Relaxed structures: I-42m Cu2CdGeTe4(110) on P3221 SiO2(10-11)

2 cells of Cu2CdGeTe4(110) on 3 of SiO2(10-11), with [1-1-1] along [2-1-1-3]; the film is strained by −0.2% and −3.5% in the plane and +1.3% along its normal. The learned potential PET-MAD placed the film on the substrate, for up to three pairs of terminations. DFT then relaxed up to 6 Å on each side of the interface, with the rest of the substrate held and the rest of the film rigid, and the same atoms of each slab alone.

The interface (12 Cd, 24 Cu, 12 Ge, 108 O, 54 Si and 48 Te atoms), relaxed in r2SCAN+rVV10:
258
Lattice="2.437 6.8404 0 -12.185 6.8404 0 0 0 60.48" pbc="T T F"
O -0.618 2.595 6.754
O -7.929 9.435 6.754
O -3.055 9.435 6.754
Si -1.241 3.105 8.047
Si -8.552 9.945 8.047
Si -3.678 9.945 8.047
O -6.097 4.836 8.246
O -1.223 4.836 8.246
O -8.534 11.677 8.246
O -2.802 2.795 8.435
O -10.113 9.635 8.435
O -5.239 9.635 8.435
Si -6.719 5.871 9.209
Si -1.845 5.871 9.209
Si -9.156 12.712 9.209
O -11.034 7.322 9.305
O -6.16 7.322 9.305
O -1.286 7.322 9.305
O -0.416 2.668 9.443
O -7.727 9.509 9.443
O -2.853 9.509 9.443
Si -3.779 2.146 9.496
Si -11.091 8.986 9.496
Si -6.216 8.986 9.496
O -8.015 5.514 10.052
O -3.141 5.514 10.052
O 1.733 5.514 10.052
O -3.243 2.411 11.004
O -10.554 9.251 11.004
O -5.68 9.251 11.004
Si -8.625 5.906 11.526
Si -3.751 5.906 11.526
Si 1.123 5.906 11.526
O -5.261 5.304 11.621
O -0.387 5.304 11.621
O -8.641 7.499 11.629
O -3.767 7.499 11.629
O 1.107 7.499 11.629
O -7.698 12.145 11.621
Si -2.279 1.862 12.155
Si -9.59 8.702 12.155
Si -4.716 8.702 12.155
O -7.673 5.252 12.641
O -2.799 5.252 12.641
O -10.11 12.092 12.641
O -1.33 3.045 12.7
O -8.641 9.886 12.7
O -3.767 9.886 12.7
Si -6.179 4.657 12.827
Si -1.305 4.657 12.827
Si -8.616 11.497 12.827
O -10.51 8.105 13.337
O -5.636 8.105 13.337
O -0.762 8.105 13.337
O -5.636 5.041 14.295
O -0.762 5.041 14.295
O -8.073 11.881 14.295
Si -11.053 8.488 14.805
Si -6.179 8.488 14.805
Si -1.305 8.488 14.805
O -3.767 3.26 14.932
O 1.107 3.26 14.932
O -6.204 10.1 14.932
O -0.345 1.033 15
O -7.656 7.874 15
O -2.782 7.874 15
Si -4.701 4.455 15.477
Si 0.173 4.455 15.477
Si -7.138 11.295 15.477
O -8.641 5.65 16.022
O -3.767 5.65 16.022
O 1.107 5.65 16.022
O -10.093 7.877 15.953
O -5.219 7.877 15.953
O -0.345 7.877 15.953
Si -8.616 7.262 16.148
Si -3.742 7.262 16.148
Si 1.132 7.262 16.148
O -5.636 3.869 16.658
O -0.762 3.869 16.658
O -8.073 10.709 16.658
O -0.762 0.805 17.617
O -8.073 7.645 17.617
O -3.199 7.645 17.617
Si -6.179 4.253 18.127
Si -1.305 4.253 18.127
Si -8.616 11.093 18.127
O -2.782 3.638 18.322
O -6.204 5.864 18.253
O -1.33 5.864 18.253
O -10.093 10.478 18.322
O -5.219 10.478 18.322
O -8.641 12.705 18.253
Si -12.012 7.059 18.798
Si -7.138 7.059 18.798
Si -2.264 7.059 18.798
O -5.219 3.641 19.275
O -0.345 3.641 19.275
O -11.078 8.255 19.343
O -6.204 8.255 19.343
O -1.33 8.255 19.343
O -7.656 10.481 19.275
Si -3.742 3.026 19.47
Si -11.053 9.866 19.47
Si -6.179 9.866 19.47
O -8.073 6.474 19.98
O -3.199 6.474 19.98
O 1.675 6.474 19.98
O -3.199 3.41 20.938
O -10.51 10.25 20.938
O -5.636 10.25 20.938
Si -8.593 6.842 21.472
Si 1.113 6.826 21.451
Si -3.698 6.874 21.465
O -1.37 1.594 21.59
O -0.348 6.175 21.619
O -8.637 8.454 21.551
O -3.749 8.487 21.595
O -10.053 6.209 21.716
O -5.187 6.297 21.685
Si -2.286 2.806 22.119
Si -9.582 9.635 22.121
Si -4.675 9.698 22.124
O -6.145 4.046 22.611
O -7.612 6.248 22.62
O -2.743 6.242 22.595
O 2.094 6.217 22.569
O -1.338 3.976 22.679
O -8.629 10.82 22.657
Si -6.131 5.643 22.816
Si -1.272 5.591 22.824
Si -8.638 12.428 22.809
O -3.331 2.263 23.227
O -10.493 9.02 23.298
O -5.588 9.202 23.359
O -5.58 5.951 24.316
O -0.699 5.983 24.258
O -8.191 12.781 24.321
Si -3.706 2.762 24.709
O 1.211 4.248 24.815
O -3.47 4.376 24.764
O -7.582 8.474 24.836
Si -6.224 9.339 24.831
Si -10.999 9.466 24.78
O -0.253 1.933 25.011
O -2.821 9.371 25.1
O -6.564 10.88 25.204
Si -4.342 5.613 25.313
Si 0.13 5.334 25.548
O -3.408 6.894 25.523
Si -7.406 12.194 25.594
O -2.821 1.983 25.765
O -9.938 8.882 25.888
O 1.027 6.649 26.036
O -5.19 8.813 25.965
Si -1.339 1.419 26.133
O -8.798 6.473 26.074
Si -8.544 8.086 26.09
Si -3.631 8.394 26.105
Cu -0.79 4.041 27.102
O -0.998 2.087 27.548
O -7.739 8.303 27.461
Te -9.09 11.706 27.475
Te -5.224 4.969 27.603
O -3.108 8.457 27.634
Cu -7.098 6.523 28
Cd -7.426 9.799 28.965
Te -1.118 5.63 29.215
Te -4.107 8.633 29.394
Ge -3.672 6.026 29.503
Te -10.575 8.785 29.47
Ge -10.748 6.251 29.596
Cd -1.091 2.741 29.656
Te -8.373 5.272 29.725
Cu -2.599 9.237 31.375
Cu -0.051 5.918 31.507
Te -9.802 11.995 31.473
Te -4.839 4.96 31.555
Te -2.556 1.637 31.719
Cu -7.094 6.014 31.739
Te -7.16 8.524 31.657
Cu -9.543 9.451 31.663
Ge -1.154 2.644 33.798
Te -8.256 5.234 33.795
Te -0.945 5.234 33.795
Cd -3.608 6.049 33.796
Te -10.82 8.831 33.797
Te -3.509 8.831 33.797
Ge -6.028 9.485 33.798
Cd -8.482 12.889 33.796
Te -2.454 1.721 35.87
Te -7.328 8.561 35.87
Cu -7.259 6.034 36
Cu 0.052 6.034 36
Cu -9.694 9.458 36
Cu -2.383 9.458 36
Te -4.89 5.143 36.133
Te -9.764 11.983 36.133
Cd -1.171 2.629 38.205
Te -8.383 5.411 38.206
Te -1.072 5.411 38.206
Ge -3.591 6.065 38.207
Te -10.693 8.655 38.204
Te -3.382 8.654 38.204
Cd -6.045 9.469 38.205
Ge -8.465 12.905 38.207
Te -4.891 5.141 40.279
Te -9.765 11.981 40.279
Cu -7.257 6.038 40.409
Cu 0.054 6.038 40.409
Cu -9.696 9.455 40.409
Cu -2.385 9.455 40.409
Te -2.453 1.722 40.542
Te -7.327 8.563 40.542
Ge -1.154 2.644 42.616
Te -8.256 5.234 42.613
Te -0.945 5.234 42.613
Cd -3.608 6.049 42.614
Te -10.82 8.831 42.615
Te -3.509 8.831 42.615
Ge -6.028 9.485 42.616
Cd -8.482 12.889 42.614
Te -2.454 1.721 44.688
Te -7.328 8.561 44.688
Cu -7.259 6.034 44.818
Cu 0.052 6.034 44.818
Cu -9.694 9.458 44.818
Cu -2.383 9.458 44.818
Te -4.89 5.143 44.952
Te -9.764 11.983 44.952
Cd -1.171 2.629 47.023
Te -8.383 5.411 47.024
Te -1.072 5.411 47.024
Ge -3.591 6.065 47.025
Te -10.693 8.655 47.022
Te -3.382 8.654 47.022
Cd -6.045 9.469 47.023
Ge -8.465 12.905 47.025
Te -4.95 5.134 49.05
Te -9.824 11.974 49.05
Cu -9.578 9.46 49.151
Cu -2.267 9.46 49.151
Te -2.364 1.708 49.391
Cu -7.42 5.982 49.373
Cu -0.109 5.982 49.373
Te -7.238 8.548 49.391
Cd -10.367 6.103 50.788
Cd -3.056 6.103 50.788
Te -10.803 8.792 51.286
Te -3.492 8.792 51.286
Ge -1.159 2.645 51.56
Ge -6.033 9.485 51.56
Te -7.994 5.197 51.746
Te -0.683 5.197 51.746
Cu -9.029 8.9 52.933
Cu -1.718 8.9 52.933
Te -1.941 1.608 53.743
Te -6.815 8.448 53.743

The strained slab of I-42m Cu2CdGeTe4(110) alone (12 Cd, 24 Cu, 12 Ge and 48 Te atoms), relaxed in r2SCAN+rVV10:
96
Lattice="2.437 6.8404 0 -12.185 6.8404 0 0 0 40.32" pbc="T T F"
Te -4.75 5.259 6.882
Te -9.608 12.073 6.885
Cu -6.547 3.981 7.985
Cu 0.761 3.984 7.988
Te -8.331 5.597 8.926
Te -1.022 5.598 8.926
Te -10.485 8.612 8.945
Te -3.167 8.616 8.946
Ge -3.676 5.992 9.039
Ge -8.547 12.826 9.043
Cd -0.727 2.928 9.86
Cd -5.595 9.771 9.865
Te -4.892 5.132 11.205
Cu -7.316 5.918 11.248
Cu -0.005 5.918 11.247
Te -9.768 11.968 11.207
Cu -9.803 9.425 11.259
Cu -2.491 9.429 11.262
Te -2.513 1.663 11.496
Te -7.385 8.504 11.494
Ge -1.165 2.61 13.527
Te -8.267 5.2 13.524
Te -0.956 5.2 13.524
Cd -3.62 6.014 13.525
Te -10.832 8.797 13.526
Te -3.52 8.797 13.526
Ge -6.039 9.45 13.527
Cd -8.494 12.855 13.525
Te -2.466 1.686 15.599
Te -7.34 8.526 15.599
Cu -7.271 6 15.729
Cu 0.041 6 15.729
Cu -9.706 9.423 15.729
Cu -2.395 9.423 15.729
Te -4.901 5.108 15.862
Te -9.775 11.948 15.862
Cd -1.183 2.594 17.934
Te -8.395 5.376 17.935
Te -1.083 5.377 17.935
Ge -3.602 6.03 17.936
Te -10.704 8.62 17.933
Te -3.393 8.62 17.933
Cd -6.057 9.435 17.934
Ge -8.476 12.87 17.936
Te -4.903 5.106 20.008
Te -9.777 11.947 20.008
Cu -7.269 6.003 20.138
Cu 0.042 6.003 20.138
Cu -9.708 9.42 20.138
Cu -2.397 9.42 20.138
Te -2.464 1.688 20.271
Te -7.338 8.528 20.271
Ge -1.165 2.61 22.345
Te -8.267 5.2 22.342
Te -0.956 5.2 22.342
Cd -3.62 6.014 22.343
Te -10.832 8.797 22.344
Te -3.52 8.797 22.344
Ge -6.039 9.45 22.345
Cd -8.494 12.855 22.343
Te -2.466 1.686 24.417
Te -7.34 8.526 24.417
Cu -7.271 6 24.547
Cu 0.041 6 24.547
Cu -9.706 9.423 24.547
Cu -2.395 9.423 24.547
Te -4.901 5.108 24.681
Te -9.775 11.948 24.681
Cd -1.183 2.594 26.752
Te -8.395 5.376 26.753
Te -1.083 5.377 26.753
Ge -3.602 6.03 26.754
Te -10.704 8.62 26.751
Te -3.393 8.62 26.751
Cd -6.057 9.435 26.752
Ge -8.476 12.87 26.754
Te -4.962 5.099 28.779
Te -9.836 11.94 28.779
Cu -9.589 9.426 28.88
Cu -2.278 9.426 28.88
Te -2.376 1.673 29.12
Cu -7.432 5.947 29.102
Cu -0.121 5.947 29.102
Te -7.25 8.513 29.12
Cd -10.379 6.068 30.517
Cd -3.068 6.068 30.517
Te -10.814 8.757 31.015
Te -3.503 8.757 31.015
Ge -1.171 2.61 31.289
Ge -6.045 9.45 31.289
Te -8.006 5.162 31.475
Te -0.695 5.162 31.475
Cu -9.04 8.865 32.662
Cu -1.729 8.865 32.662
Te -1.952 1.573 33.472
Te -6.826 8.414 33.472

The interface (12 Cd, 24 Cu, 12 Ge, 108 O, 54 Si and 48 Te atoms), relaxed in r2SCAN+rVV10:
258
Lattice="2.437 6.8404 0 -12.185 6.8404 0 0 0 60.48" pbc="T T F"
O -8.968 6.982 7.081
O -4.094 6.982 7.081
O 0.78 6.982 7.081
O -6.569 5.485 7.228
O -1.694 5.485 7.228
O -9.005 12.325 7.228
Si -7.606 6.693 7.692
Si -2.732 6.693 7.692
Si 2.142 6.693 7.692
O -3.172 3.316 7.813
O -10.483 10.157 7.813
O -5.609 10.157 7.813
Si -6.869 4.304 8.271
Si -1.995 4.304 8.271
Si -9.306 11.144 8.271
O -11.675 7.887 8.426
O -6.801 7.887 8.426
O -1.927 7.887 8.426
Si -4.204 2.579 8.819
Si 0.67 2.579 8.819
O -5.615 3.442 8.836
O -0.741 3.442 8.836
Si -6.641 9.419 8.819
O -8.052 10.282 8.836
O -7.765 5.482 9.27
O -2.891 5.482 9.27
O -10.202 12.323 9.27
O -3.419 2.608 10.268
O -10.73 9.449 10.268
O -5.856 9.449 10.268
O -8.772 7.538 10.639
O -3.898 7.538 10.639
O 0.976 7.538 10.639
Si -8.576 5.924 10.66
Si -3.702 5.924 10.66
Si 1.172 5.924 10.66
O -5.158 5.261 10.861
O -0.284 5.261 10.861
O -7.595 12.101 10.861
Si -2.355 1.904 11.278
Si -9.666 8.745 11.278
Si -4.792 8.745 11.278
O -7.618 5.372 11.836
O -2.744 5.372 11.836
O -10.055 12.213 11.836
O -1.33 3.045 11.857
O -8.641 9.886 11.857
O -3.767 9.886 11.857
Si -6.179 4.657 11.984
Si -1.305 4.657 11.984
Si -8.616 11.497 11.984
O -10.51 8.105 12.494
O -5.636 8.105 12.494
O -0.762 8.105 12.494
O -5.636 5.041 13.452
O -0.762 5.041 13.452
O -8.073 11.881 13.452
Si -11.053 8.488 13.962
Si -6.179 8.488 13.962
Si -1.305 8.488 13.962
O -3.767 3.26 14.089
O 1.107 3.26 14.089
O -6.204 10.1 14.089
O -0.345 1.033 14.157
O -7.656 7.874 14.157
O -2.782 7.874 14.157
Si -4.701 4.455 14.634
Si 0.173 4.455 14.634
Si -7.138 11.295 14.634
O -10.093 7.877 15.11
O -5.219 7.877 15.11
O -0.345 7.877 15.11
O -8.641 5.65 15.179
O -3.767 5.65 15.179
O 1.107 5.65 15.179
Si -8.616 7.262 15.305
Si -3.742 7.262 15.305
Si 1.132 7.262 15.305
O -5.636 3.869 15.815
O -0.762 3.869 15.815
O -8.073 10.709 15.815
O -0.762 0.805 16.774
O -8.073 7.645 16.774
O -3.199 7.645 16.774
Si -6.179 4.253 17.284
Si -1.305 4.253 17.284
Si -8.616 11.093 17.284
O -6.204 5.864 17.41
O -1.33 5.864 17.41
O -8.641 12.705 17.41
O -2.782 3.638 17.479
O -10.093 10.478 17.479
O -5.219 10.478 17.479
Si -12.012 7.059 17.955
Si -7.138 7.059 17.955
Si -2.264 7.059 17.955
O -5.219 3.641 18.432
O -0.345 3.641 18.432
O -7.656 10.481 18.432
O -11.078 8.255 18.5
O -6.204 8.255 18.5
O -1.33 8.255 18.5
Si -3.742 3.026 18.627
Si -11.053 9.866 18.627
Si -6.179 9.866 18.627
O -8.073 6.474 19.137
O -3.199 6.474 19.137
O 1.675 6.474 19.137
O -3.199 3.41 20.095
O -10.51 10.25 20.095
O -5.636 10.25 20.095
Si -8.598 6.875 20.607
Si -3.721 6.884 20.604
Si 1.121 6.87 20.604
O -1.338 1.641 20.737
O -8.593 8.494 20.744
O -3.697 8.501 20.683
O -10.088 6.298 20.806
O -0.354 6.265 20.808
O -5.227 6.366 20.855
Si -9.534 9.705 21.247
Si -4.626 9.693 21.227
Si -2.26 2.846 21.293
O -6.122 4.06 21.694
O -2.786 6.24 21.738
O 2.09 6.248 21.74
O -1.302 4.036 21.808
O -7.656 6.256 21.77
O -8.608 10.896 21.817
Si -8.611 12.516 21.95
Si -6.164 5.649 21.96
Si -1.303 5.65 21.972
O -10.475 9.133 22.428
O -3.145 2.301 22.539
O -5.486 9.134 22.484
O -10.508 6.084 23.417
O -0.799 6.055 23.433
O -5.717 5.872 23.482
Si -11.104 9.496 23.862
Si -6.034 9.513 23.94
O -0.247 1.781 24.037
Si -3.544 2.765 24.041
O 0.883 4.201 24.134
O -3.562 4.373 24.082
O -7.421 8.66 24.115
O -6.367 11.064 24.062
O -2.615 9.168 24.382
Si -4.569 5.536 24.588
O -3.639 6.847 24.634
Si -0.052 5.412 24.74
Si -7.339 12.2 24.691
Si -8.678 8.046 24.773
O -9.941 8.944 24.914
O -5.087 9.024 25.133
O -2.568 2.103 25.156
O -8.676 6.542 25.152
O 1.043 6.543 25.182
Si -1.174 1.282 25.282
Si -3.628 8.31 25.28
O -0.998 4.974 25.918
O -8.258 11.761 25.868
O -5.287 5.219 25.993
Te 0.259 1.615 27.325
Cu -1.484 6.217 27.252
Cu -9.011 12.697 27.323
Ge -5.022 5.821 27.703
Te -3.291 7.939 27.734
Te -7.488 6.592 28.5
Te -9.428 10.557 28.941
Cd -1.866 2.6 29.13
Te -4.466 3.69 29.127
Te -0.15 6.696 29.359
Ge -9.776 13.074 29.498
Cd -7.074 9.041 29.707
Te -3.586 7.09 30.997
Cu -8.031 6.368 31.093
Te -10.457 7.282 31.137
Cu -10.532 9.825 31.217
Cu -3.194 9.595 31.268
Te -0.755 3.805 31.433
Te -5.561 10.621 31.39
Cu -1.29 6.294 31.568
Ge -2.03 2.823 33.466
Te -4.549 3.477 33.464
Cd -4.449 6.259 33.464
Te -7.113 7.074 33.462
Te 0.198 7.074 33.462
Ge -6.904 9.663 33.466
Te -9.423 10.317 33.464
Cd -9.323 13.099 33.464
Te -0.73 3.747 35.538
Te -5.604 10.587 35.538
Cu -8.11 6.273 35.668
Cu -0.799 6.273 35.668
Cu -10.549 9.69 35.668
Cu -3.238 9.69 35.668
Te -10.479 7.165 35.801
Te -3.168 7.165 35.801
Cd -2.013 2.838 37.873
Te -4.676 3.653 37.871
Ge -4.467 6.243 37.875
Te -6.986 6.897 37.873
Te 0.325 6.897 37.873
Cd -6.886 9.679 37.873
Te -9.55 10.494 37.871
Ge -9.341 13.084 37.875
Te -10.478 7.167 39.947
Te -3.167 7.167 39.947
Cu -8.112 6.27 40.077
Cu -0.801 6.27 40.077
Cu -10.547 9.694 40.077
Cu -3.236 9.694 40.077
Te -0.731 3.745 40.21
Te -5.605 10.585 40.21
Ge -2.03 2.823 42.284
Te -4.549 3.477 42.283
Cd -4.449 6.259 42.282
Te -7.113 7.074 42.281
Te 0.198 7.074 42.281
Ge -6.904 9.663 42.284
Te -9.423 10.317 42.283
Cd -9.323 13.099 42.282
Te -0.73 3.747 44.356
Te -5.604 10.587 44.356
Cu -8.11 6.273 44.486
Cu -0.799 6.273 44.486
Cu -10.549 9.69 44.486
Cu -3.238 9.69 44.486
Te -10.479 7.165 44.619
Te -3.168 7.165 44.619
Cd -2.013 2.838 46.691
Te -4.676 3.653 46.69
Ge -4.467 6.243 46.693
Te -6.986 6.897 46.692
Te 0.325 6.897 46.692
Cd -6.886 9.679 46.691
Te -9.55 10.494 46.69
Ge -9.341 13.084 46.693
Te -10.419 7.174 48.717
Te -3.108 7.174 48.717
Cu -10.665 9.688 48.818
Cu -3.354 9.688 48.818
Cu -7.949 6.326 49.041
Cu -0.638 6.326 49.041
Te -0.82 3.76 49.059
Te -5.694 10.6 49.059
Cd -5.002 6.205 50.456
Cd -9.876 13.046 50.456
Te -4.566 3.516 50.954
Te -9.44 10.356 50.954
Ge -2.024 2.823 51.227
Ge -6.898 9.663 51.227
Te -7.375 7.111 51.414
Te -0.064 7.111 51.414
Cu 0.971 3.408 52.6
Cu -3.903 10.248 52.6
Te -1.243 3.86 53.411
Te -6.117 10.7 53.411
